Relaxed structures: P63/mmc BN(0001) on Fm-3m PbTe(100)

15 cells of BN(0001) on 4 of PbTe(100), with [25-70] along [011]; the film is strained by +4.0% and +0.1% in the plane and +0.5% along its normal. The learned potential PET-MAD placed the film on the substrate, for up to three pairs of terminations. DFT then relaxed up to 6 Å on each side of the interface, with the rest of the substrate held and the rest of the film rigid, and the same atoms of each slab alone.

The interface (90 B, 90 N, 28 Pb and 28 Te atoms), relaxed in r2SCAN+rVV10:
236
Lattice="9.2034 0 0 0 9.2034 0 0 0 53.76" pbc="T T F"
Te 2.296 2.303 6.938
Te 6.898 2.303 6.938
Te 2.296 6.905 6.938
Te 6.898 6.905 6.938
Pb 4.596 0.011 7.088
Pb 9.198 0.011 7.088
Pb 4.596 4.613 7.088
Pb 9.198 4.613 7.088
Pb 2.304 2.302 10.06
Pb 6.905 2.302 10.06
Pb 2.304 6.903 10.06
Pb 6.905 6.903 10.06
Te 0 4.597 10.16
Te 4.601 4.597 10.16
Te 0 9.199 10.16
Te 4.601 9.199 10.16
Pb 0 0 13.453
Pb 4.602 0 13.453
Te 2.301 2.301 13.453
Te 6.902 2.301 13.453
Pb 0 4.602 13.453
Pb 4.602 4.602 13.453
Te 2.301 6.902 13.453
Te 6.902 6.902 13.453
Te 0 0 16.707
Te 4.602 0 16.707
Pb 2.301 2.301 16.707
Pb 6.902 2.301 16.707
Te 0 4.602 16.707
Te 4.602 4.602 16.707
Pb 2.301 6.902 16.707
Pb 6.902 6.902 16.707
Pb 0 0 19.961
Pb 4.602 0 19.961
Te 2.301 2.301 19.961
Te 6.902 2.301 19.961
Pb 0 4.602 19.961
Pb 4.602 4.602 19.961
Te 2.301 6.902 19.961
Te 6.902 6.902 19.961
Pb 2.288 2.289 23.33
Pb 6.894 2.289 23.331
Te 4.592 4.593 23.265
Te 9.194 4.595 23.256
Pb 2.289 6.898 23.332
Pb 6.893 6.898 23.331
Te 4.591 9.197 23.255
Te 9.194 9.196 23.264
Pb 4.585 4.593 26.336
Pb 9.198 4.595 26.322
Pb 4.595 9.196 26.318
Pb 9.185 9.197 26.331
Te 2.295 2.289 26.439
Te 6.891 2.302 26.445
Te 2.292 6.901 26.443
Te 6.896 6.888 26.442
N 1.506 0.233 30.042
B 2.931 0.65 30.047
N 8.255 0.845 30.038
B 0.477 1.262 30.046
B 7.227 1.877 30.045
B 2.318 3.1 30.048
N 5.188 3.914 30.038
N 2.733 4.527 30.044
B 4.158 4.943 30.045
N 0.278 5.141 30.036
B 8.452 6.171 30.046
N 4.573 6.368 30.042
B 6 6.782 30.047
N 8.869 7.596 30.043
B 7.837 8.623 30.047
N 3.96 8.823 30.036
B 5.387 0.035 30.055
N 5.802 1.458 30.059
N 3.348 2.072 30.064
B 4.772 2.486 30.053
N 0.892 2.687 30.057
N 7.643 3.301 30.062
B 9.067 3.713 30.056
B 6.616 4.33 30.054
B 1.706 5.558 30.051
N 7.029 5.754 30.062
N 2.12 6.982 30.082
B 3.543 7.395 30.051
B 1.092 8.009 30.055
N 6.412 8.208 30.057
N 5.34 0.066 33.34
B 1.461 0.266 33.34
N 2.886 0.681 33.34
B 8.21 0.88 33.34
N 0.432 1.295 33.34
B 5.754 1.492 33.34
N 7.18 1.908 33.341
B 3.302 2.107 33.339
N 4.727 2.523 33.34
B 0.848 2.72 33.34
N 2.273 3.135 33.34
B 7.596 3.333 33.34
N 9.022 3.748 33.34
B 5.144 3.948 33.34
N 6.569 4.363 33.34
B 2.688 4.561 33.34
N 4.114 4.976 33.339
B 0.233 5.174 33.341
N 1.659 5.59 33.34
B 6.982 5.788 33.34
N 8.408 6.203 33.34
B 4.529 6.402 33.34
N 5.954 6.817 33.34
B 2.074 7.015 33.339
N 3.499 7.43 33.34
B 8.824 7.628 33.34
N 1.046 8.045 33.34
B 6.37 8.242 33.339
N 7.796 8.658 33.34
B 3.914 8.855 33.34
B 5.383 0.021 36.595
N 1.503 0.219 36.595
B 2.929 0.635 36.595
N 8.253 0.833 36.595
B 0.475 1.248 36.595
N 5.798 1.446 36.595
B 7.224 1.862 36.595
N 3.344 2.06 36.595
B 4.77 2.475 36.595
N 0.89 2.674 36.595
B 2.316 3.089 36.595
N 7.639 3.287 36.595
B 9.065 3.702 36.595
N 5.185 3.901 36.595
B 6.61 4.316 36.595
N 2.731 4.514 36.595
B 4.156 4.929 36.595
N 0.276 5.128 36.595
B 1.702 5.543 36.595
N 7.025 5.741 36.595
B 8.451 6.157 36.595
N 4.571 6.355 36.595
B 5.997 6.77 36.595
N 2.117 6.968 36.595
B 3.543 7.384 36.595
N 8.866 7.582 36.595
B 1.088 7.997 36.595
N 6.412 8.195 36.595
B 7.838 8.611 36.595
N 3.958 8.809 36.595
N 5.379 0.024 39.849
B 1.499 0.222 39.849
N 2.925 0.638 39.849
B 8.248 0.835 39.849
N 0.47 1.251 39.849
B 5.794 1.449 39.849
N 7.219 1.865 39.849
B 3.34 2.063 39.849
N 4.765 2.478 39.849
B 0.886 2.676 39.849
N 2.311 3.092 39.849
B 7.635 3.29 39.849
N 9.06 3.705 39.849
B 5.181 3.903 39.849
N 6.606 4.319 39.849
B 2.726 4.517 39.849
N 4.152 4.933 39.849
B 0.272 5.13 39.849
N 1.697 5.546 39.849
B 7.021 5.744 39.849
N 8.447 6.16 39.849
B 4.567 6.358 39.849
N 5.992 6.773 39.849
B 2.113 6.971 39.849
N 3.538 7.387 39.849
B 8.862 7.585 39.849
N 1.084 8 39.849
B 6.408 8.198 39.849
N 7.833 8.614 39.849
B 3.953 8.812 39.849
B 5.397 0.004 43.242
N 1.517 0.202 43.241
B 2.943 0.618 43.242
N 8.266 0.816 43.241
B 0.488 1.231 43.242
N 5.812 1.429 43.241
B 7.238 1.845 43.242
N 3.358 2.043 43.241
B 4.783 2.458 43.242
N 0.903 2.656 43.241
B 2.329 3.072 43.242
N 7.652 3.27 43.241
B 9.078 3.685 43.242
N 5.198 3.883 43.241
B 6.624 4.299 43.242
N 2.744 4.497 43.241
B 4.17 4.913 43.242
N 0.29 5.11 43.241
B 1.716 5.526 43.242
N 7.039 5.724 43.241
B 8.465 6.14 43.242
N 4.585 6.338 43.241
B 6.011 6.753 43.242
N 2.131 6.951 43.241
B 3.556 7.367 43.242
N 8.88 7.565 43.241
B 1.102 7.98 43.242
N 6.425 8.178 43.241
B 7.851 8.594 43.242
N 3.971 8.792 43.241
N 5.386 0.023 46.611
B 1.506 0.222 46.609
N 2.932 0.637 46.611
B 8.256 0.835 46.609
N 0.478 1.25 46.611
B 5.801 1.449 46.609
N 7.227 1.864 46.611
B 3.347 2.062 46.609
N 4.772 2.478 46.611
B 0.893 2.676 46.609
N 2.318 3.091 46.611
B 7.642 3.289 46.609
N 9.067 3.705 46.611
B 5.188 3.903 46.609
N 6.613 4.318 46.611
B 2.734 4.517 46.609
N 4.159 4.932 46.611
B 0.279 5.13 46.609
N 1.705 5.545 46.611
B 7.029 5.744 46.609
N 8.454 6.159 46.611
B 4.574 6.357 46.609
N 6 6.772 46.611
B 2.12 6.971 46.609
N 3.545 7.386 46.611
B 8.869 7.584 46.609
N 1.091 8 46.611
B 6.415 8.198 46.609
N 7.84 8.613 46.611
B 3.961 8.812 46.609

The strained slab of P63/mmc BN(0001) alone (90 B and 90 N atoms), relaxed in r2SCAN+rVV10:
180
Lattice="9.2034 0 0 0 9.2034 0 0 0 30.24" pbc="T T F"
B 5.369 0.033 6.731
N 1.489 0.232 6.731
B 2.915 0.647 6.732
N 8.238 0.846 6.731
B 0.461 1.26 6.731
N 5.783 1.459 6.731
B 7.21 1.874 6.732
N 3.329 2.073 6.731
B 4.756 2.488 6.731
N 0.875 2.686 6.731
B 2.302 3.101 6.732
N 7.624 3.3 6.731
B 9.051 3.715 6.731
N 5.17 3.914 6.731
B 6.597 4.328 6.731
N 2.716 4.527 6.731
B 4.142 4.942 6.731
N 0.261 5.141 6.731
B 1.688 5.555 6.731
N 7.011 5.754 6.731
B 8.437 6.169 6.732
N 4.556 6.368 6.731
B 5.983 6.782 6.731
N 2.102 6.981 6.731
B 3.529 7.396 6.731
N 8.851 7.595 6.731
B 1.075 8.009 6.731
N 6.397 8.208 6.731
B 7.824 8.623 6.732
N 3.943 8.822 6.731
N 5.33 0.06 10.099
B 1.45 0.258 10.099
N 2.875 0.673 10.099
B 8.199 0.872 10.099
N 0.421 1.287 10.099
B 5.745 1.485 10.099
N 7.17 1.901 10.099
B 3.291 2.098 10.099
N 4.716 2.514 10.099
B 0.837 2.712 10.099
N 2.262 3.128 10.099
B 7.586 3.326 10.099
N 9.011 3.741 10.099
B 5.131 3.939 10.099
N 6.556 4.355 10.099
B 2.677 4.553 10.099
N 4.103 4.968 10.099
B 0.223 5.166 10.099
N 1.648 5.582 10.099
B 6.972 5.78 10.099
N 8.398 6.196 10.099
B 4.518 6.393 10.099
N 5.943 6.809 10.099
B 2.064 7.007 10.099
N 3.489 7.423 10.099
B 8.813 7.621 10.099
N 1.035 8.036 10.099
B 6.359 8.234 10.099
N 7.784 8.65 10.099
B 3.904 8.848 10.099
B 5.342 0.051 13.493
N 1.462 0.249 13.493
B 2.888 0.664 13.493
N 8.211 0.863 13.493
B 0.433 1.278 13.493
N 5.757 1.476 13.493
B 7.183 1.891 13.493
N 3.303 2.09 13.493
B 4.728 2.505 13.493
N 0.849 2.703 13.493
B 2.274 3.119 13.493
N 7.598 3.317 13.493
B 9.023 3.732 13.493
N 5.143 3.93 13.493
B 6.569 4.346 13.493
N 2.689 4.544 13.493
B 4.115 4.959 13.493
N 0.235 5.157 13.493
B 1.661 5.573 13.493
N 6.984 5.771 13.493
B 8.41 6.186 13.493
N 4.53 6.385 13.493
B 5.956 6.8 13.493
N 2.076 6.998 13.493
B 3.501 7.413 13.493
N 8.825 7.612 13.493
B 1.047 8.027 13.493
N 6.371 8.225 13.493
B 7.796 8.641 13.493
N 3.916 8.839 13.493
N 5.337 0.054 16.747
B 1.458 0.252 16.747
N 2.883 0.667 16.747
B 8.207 0.865 16.747
N 0.429 1.281 16.747
B 5.753 1.479 16.747
N 7.178 1.894 16.747
B 3.299 2.092 16.747
N 4.724 2.508 16.747
B 0.844 2.706 16.747
N 2.27 3.122 16.747
B 7.593 3.32 16.747
N 9.019 3.735 16.747
B 5.139 3.933 16.747
N 6.564 4.349 16.747
B 2.685 4.547 16.747
N 4.11 4.962 16.747
B 0.231 5.16 16.747
N 1.656 5.576 16.747
B 6.98 5.774 16.747
N 8.405 6.189 16.747
B 4.526 6.387 16.747
N 5.951 6.803 16.747
B 2.071 7.001 16.747
N 3.497 7.417 16.747
B 8.82 7.614 16.747
N 1.042 8.03 16.747
B 6.366 8.228 16.747
N 7.792 8.644 16.747
B 3.912 8.842 16.747
B 5.356 0.034 20.14
N 1.476 0.232 20.139
B 2.901 0.647 20.14
N 8.225 0.845 20.139
B 0.447 1.261 20.14
N 5.771 1.459 20.139
B 7.196 1.875 20.14
N 3.316 2.072 20.139
B 4.742 2.488 20.14
N 0.862 2.686 20.139
B 2.288 3.102 20.14
N 7.611 3.3 20.139
B 9.037 3.715 20.14
N 5.157 3.913 20.139
B 6.583 4.329 20.14
N 2.703 4.527 20.139
B 4.129 4.942 20.14
N 0.248 5.14 20.139
B 1.674 5.556 20.14
N 6.998 5.754 20.139
B 8.424 6.17 20.14
N 4.543 6.367 20.139
B 5.969 6.783 20.14
N 2.089 6.981 20.139
B 3.515 7.397 20.14
N 8.838 7.595 20.139
B 1.061 8.01 20.14
N 6.384 8.208 20.139
B 7.81 8.624 20.14
N 3.93 8.822 20.139
N 5.345 0.053 23.509
B 1.465 0.251 23.507
N 2.891 0.667 23.509
B 8.214 0.865 23.507
N 0.436 1.28 23.509
B 5.76 1.479 23.507
N 7.186 1.894 23.509
B 3.306 2.092 23.507
N 4.731 2.507 23.509
B 0.852 2.706 23.507
N 2.277 3.121 23.509
B 7.601 3.319 23.507
N 9.026 3.735 23.509
B 5.146 3.933 23.507
N 6.572 4.348 23.509
B 2.692 4.546 23.507
N 4.118 4.962 23.509
B 0.238 5.16 23.507
N 1.663 5.575 23.509
B 6.987 5.774 23.507
N 8.413 6.189 23.509
B 4.533 6.387 23.507
N 5.958 6.802 23.509
B 2.079 7.001 23.507
N 3.504 7.416 23.509
B 8.828 7.614 23.507
N 1.05 8.029 23.509
B 6.374 8.228 23.507
N 7.799 8.643 23.509
B 3.919 8.841 23.507
